Relaxed structures: Cmcm NiB(010) on F-43m GaN(100)

5 cells of NiB(010) on 4 of GaN(100), with [201] along [01-1]; the film is strained by −2.2% and −3.9% in the plane and +2.8% along its normal. The learned potential PET-MAD placed the film on the substrate, for up to three pairs of terminations. DFT then relaxed up to 6 Å on each side of the interface, with the rest of the substrate held and the rest of the film rigid, and the same atoms of each slab alone.

The interface (30 B, 36 Ga, 36 N and 30 Ni atoms), relaxed in r2SCAN+rVV10:
132
Lattice="0 6.359 0 -6.359 0 0 0 0 44.8" pbc="T T F"
N -0.064 1.591 6.926
N -3.243 4.771 6.926
Ga -6.354 0.264 8.137
Ga -6.354 2.916 8.143
Ga -3.174 3.443 8.137
Ga -3.174 6.096 8.143
N -4.769 0.005 9.244
N -4.768 3.177 9.245
N -1.59 3.185 9.244
N -1.588 6.356 9.245
Ga -4.752 1.591 10.383
Ga -1.607 1.59 10.378
Ga -4.786 4.77 10.378
Ga -1.572 4.77 10.383
N -3.179 1.59 11.499
N -0.001 1.59 11.485
N -6.358 4.77 11.499
N -3.18 4.77 11.485
Ga -3.179 0 12.619
Ga 0 0 12.619
Ga -3.179 3.179 12.619
Ga 0 3.179 12.619
N -4.769 0 13.743
N -1.59 0 13.743
N -4.769 3.179 13.743
N -1.59 3.179 13.743
Ga -4.769 1.59 14.867
Ga -1.59 1.59 14.867
Ga -4.769 4.769 14.867
Ga -1.59 4.769 14.867
N -3.179 1.59 15.992
N 0 1.59 15.992
N -3.179 4.769 15.992
N 0 4.769 15.992
Ga -3.179 0 17.116
Ga 0 0 17.116
Ga -3.179 3.179 17.116
Ga 0 3.179 17.116
N -4.769 0 18.24
N -1.59 0 18.24
N -4.769 3.179 18.24
N -1.59 3.179 18.24
Ga -4.769 1.59 19.364
Ga -1.59 1.59 19.364
Ga -4.769 4.769 19.364
Ga -1.59 4.769 19.364
N -3.179 1.59 20.488
N 0 1.59 20.488
N -3.179 4.769 20.488
N 0 4.769 20.488
Ga -3.176 0.002 21.608
Ga -0.006 0.003 21.61
Ga -6.353 3.177 21.615
Ga -3.187 3.177 21.605
N -1.592 0.016 22.735
N -4.763 3.18 22.744
N -1.597 3.168 22.714
N -4.77 6.358 22.716
Ga -1.598 4.752 23.818
Ga -4.765 1.568 23.851
Ga -1.615 1.613 23.874
Ga -4.751 4.79 23.857
N -0.02 4.737 24.925
N -6.35 1.593 24.966
N -3.214 1.593 25.009
N -3.14 4.812 24.96
Ga -0.114 6.332 25.998
Ga -6.26 3.188 26.135
Ga -3.334 3.241 26.111
Ga -3.047 0.007 26.18
N -1.632 2.973 27.002
N -4.751 6.002 27.026
Ni -4.807 4.178 27.84
B -1.612 1.887 27.856
B -5.593 6.246 28.108
Ni -1.257 0.019 28.197
Ni -3.409 1.046 28.741
Ni -5.899 1.893 28.674
Ni -2.06 3.96 28.656
B -4.004 2.907 29.044
B -0.082 4.758 28.983
B -2.808 5.624 29.338
B -5.339 3.711 29.876
B -2.622 2.407 30.043
B -1.354 5.051 30.162
B -0.131 1.053 30.271
B -4.098 6.226 30.263
Ni -0.777 3.008 30.707
Ni -3.443 4.232 30.697
Ni -2.005 0.554 30.776
Ni -4.606 1.785 30.767
Ni -5.867 5.53 30.862
Ni -0.138 1.135 32.321
Ni -2.684 2.412 32.281
Ni -5.252 3.631 32.33
Ni -1.48 4.926 32.295
Ni -3.973 6.2 32.307
B -2.059 0.498 32.881
B -4.593 1.759 32.88
B -0.795 3.037 32.858
B -3.359 4.28 32.872
B -5.894 5.555 32.906
B -3.34 1.117 33.926
B -5.883 2.388 33.926
B -2.068 3.66 33.926
B -4.612 4.932 33.926
B -0.796 6.204 33.926
Ni -5.247 0.482 34.5
Ni -1.432 1.754 34.5
Ni -3.976 3.026 34.5
Ni -0.16 4.297 34.5
Ni -2.704 5.569 34.5
Ni -3.34 1.118 36.019
Ni -5.884 2.39 36.019
Ni -2.069 3.661 36.019
Ni -4.612 4.933 36.019
Ni -0.797 6.205 36.019
B -5.248 0.482 36.637
B -1.433 1.754 36.637
B -3.976 3.026 36.637
B -0.161 4.297 36.637
B -2.704 5.569 36.637
B -0.161 1.117 37.705
B -2.705 2.389 37.705
B -5.248 3.661 37.705
B -1.433 4.932 37.705
B -3.977 6.204 37.705
Ni -2.07 0.481 38.145
Ni -4.614 1.753 38.145
Ni -0.798 3.025 38.145
Ni -3.342 4.296 38.145
Ni -5.886 5.568 38.145

The strained slab of Cmcm NiB(010) alone (30 B and 30 Ni atoms), relaxed in r2SCAN+rVV10:
60
Lattice="0 6.359 0 -6.359 0 0 0 0 23.04" pbc="T T F"
Ni -3.35 0.917 6.766
Ni -5.894 2.189 6.766
Ni -2.078 3.461 6.766
Ni -4.622 4.733 6.766
Ni -0.807 6.005 6.766
B -5.258 0.281 7.195
B -1.442 1.553 7.195
B -3.986 2.825 7.195
B -0.17 4.097 7.195
B -2.714 5.369 7.195
B -0.17 0.917 8.27
B -2.714 2.189 8.27
B -5.258 3.461 8.27
B -1.442 4.732 8.27
B -3.986 6.004 8.27
Ni -2.078 0.281 8.906
Ni -4.622 1.553 8.906
Ni -0.806 2.825 8.906
Ni -3.35 4.096 8.906
Ni -5.893 5.368 8.906
Ni -0.17 0.917 10.416
Ni -2.714 2.189 10.416
Ni -5.257 3.46 10.416
Ni -1.442 4.732 10.416
Ni -3.986 6.004 10.416
B -2.078 0.281 10.999
B -4.621 1.553 10.999
B -0.806 2.825 10.999
B -3.349 4.096 10.999
B -5.893 5.368 10.999
B -3.35 0.916 12.037
B -5.893 2.188 12.037
B -2.078 3.46 12.037
B -4.622 4.732 12.037
B -0.806 6.004 12.037
Ni -5.257 0.282 12.612
Ni -1.442 1.553 12.612
Ni -3.986 2.825 12.612
Ni -0.17 4.097 12.612
Ni -2.714 5.369 12.612
Ni -3.35 0.918 14.131
Ni -5.894 2.189 14.131
Ni -2.079 3.461 14.131
Ni -4.622 4.733 14.131
Ni -0.807 6.005 14.131
B -5.258 0.282 14.749
B -1.443 1.553 14.749
B -3.986 2.825 14.749
B -0.171 4.097 14.749
B -2.714 5.369 14.749
B -0.171 0.917 15.817
B -2.715 2.188 15.817
B -5.258 3.46 15.817
B -1.443 4.732 15.817
B -3.986 6.004 15.817
Ni -2.08 0.281 16.256
Ni -4.624 1.552 16.256
Ni -0.808 2.824 16.256
Ni -3.352 4.096 16.256
Ni -5.896 5.368 16.256
